Relaxed crystal structures

AgScS2 (Fd-3m), relaxed in r2SCAN:
{"group": "Fd-3m", "origin": 2, "cell": {"a": 10.744}, "sites": [["Ag", "16c", 0, 0, 0], ["Sc", "16d", 0.5, 0.5, 0.5], ["S", "32e", 0.2578, 0.2578, 0.2578]]}

AgScSe2 (Fd-3m), relaxed in r2SCAN:
{"group": "Fd-3m", "origin": 2, "cell": {"a": 11.204}, "sites": [["Ag", "16c", 0, 0, 0], ["Sc", "16d", 0.5, 0.5, 0.5], ["Se", "32e", 0.2562, 0.2562, 0.2562]]}

Ag3TaSe4 (P-43m), relaxed in r2SCANh:
{"group": "P-43m", "cell": {"a": 6.247}, "sites": [["Ta", "1a", 0, 0, 0], ["Ag", "3d", 0.5, 0, 0], ["Se", "4e", 0.2272, 0.2272, 0.2272]]}

LiAg3Sc4S8 (R-3m), relaxed in r2SCAN:
{"group": "R-3m", "cell": {"a": 7.563, "c": 18.498}, "sites": [["Li", "3a", 0, 0, 0], ["Ag", "9d", 0.5, 0, 0.5], ["Sc", "3b", 0, 0, 0.5], ["Sc", "9e", 0.5, 0, 0], ["S", "6c", 0, 0, 0.2574], ["S", "18h", 0.1752, 0.8248, 0.0799]]}

NaAg3Sc4S8 (R-3m), relaxed in r2SCAN:
{"group": "R-3m", "cell": {"a": 7.644, "c": 18.465}, "sites": [["Na", "3a", 0, 0, 0], ["Ag", "9d", 0.5, 0, 0.5], ["Sc", "3b", 0, 0, 0.5], ["Sc", "9e", 0.5, 0, 0], ["S", "6c", 0, 0, 0.2571], ["S", "18h", 0.1783, 0.8217, 0.0807]]}

NaYAg3Sc3S8 (R-3m), relaxed in r2SCAN:
{"group": "R-3m", "cell": {"a": 7.641, "c": 19.001}, "sites": [["Na", "3a", 0, 0, 0], ["Ag", "9d", 0.5, 0, 0.5], ["Y", "3b", 0, 0, 0.5], ["Sc", "9e", 0.5, 0, 0], ["S", "6c", 0, 0, 0.2585], ["S", "18h", 0.174, 0.826, 0.0775]]}

NaYAg3Sc3Se8 (R-3m), relaxed in r2SCAN:
{"group": "R-3m", "cell": {"a": 7.978, "c": 19.758}, "sites": [["Na", "3a", 0, 0, 0], ["Ag", "9d", 0.5, 0, 0.5], ["Y", "3b", 0, 0, 0.5], ["Sc", "9e", 0.5, 0, 0], ["Se", "6c", 0, 0, 0.2567], ["Se", "18h", 0.1725, 0.8275, 0.0784]]}

NaAg3Sc4S8 (R-3m), relaxed in HSEsol:
{"group": "R-3m", "cell": {"a": 7.573, "c": 18.249}, "sites": [["Na", "3a", 0, 0, 0], ["Ag", "9d", 0.5, 0, 0.5], ["Sc", "3b", 0, 0, 0.5], ["Sc", "9e", 0.5, 0, 0], ["S", "6c", 0, 0, 0.2568], ["S", "18h", 0.1782, 0.8218, 0.0808]]}

NaAg3Sc4S8 (R3m), relaxed in r2SCAN:
{"group": "R3m", "cell": {"a": 3.748, "c": 81.683}, "sites": [["Na", "3a", 0, 0, 0.6261], ["Ag", "3a", 0, 0, 0.0387], ["Ag", "3a", 0, 0, 0.7896], ["Ag", "3a", 0, 0, 0.5404], ["Sc", "3a", 0, 0, 0.0006], ["Sc", "3a", 0, 0, 0.7515], ["Sc", "3a", 0, 0, 0.5024], ["Sc", "3a", 0, 0, 0.2533], ["S", "3a", 0, 0, 0.6856], ["S", "3a", 0, 0, 0.0683], ["S", "3a", 0, 0, 0.4365], ["S", "3a", 0, 0, 0.8192], ["S", "3a", 0, 0, 0.1874], ["S", "3a", 0, 0, 0.57], ["S", "3a", 0, 0, 0.938], ["S", "3a", 0, 0, 0.317]]}

NaAg3Sc4S8 (C2), relaxed in r2SCAN:
{"group": "C2", "cell": {"a": 6.474, "b": 3.781, "c": 26.024, "beta": 93.53}, "sites": [["Na", "2b", 0, 0.211, 0.5], ["Ag", "2a", 0, 0.0133, 0], ["Ag", "4c", 0.2005, 0.0184, 0.2491], ["Sc", "4c", 0.1006, 0.2098, 0.1246], ["Sc", "4c", 0.3002, 0.2106, 0.3737], ["S", "4c", 0.45, 0.2055, 0.1793], ["S", "4c", 0.7511, 0.2053, 0.0699], ["S", "4c", 0.6481, 0.2109, 0.4286], ["S", "4c", 0.9511, 0.2059, 0.3189]]}
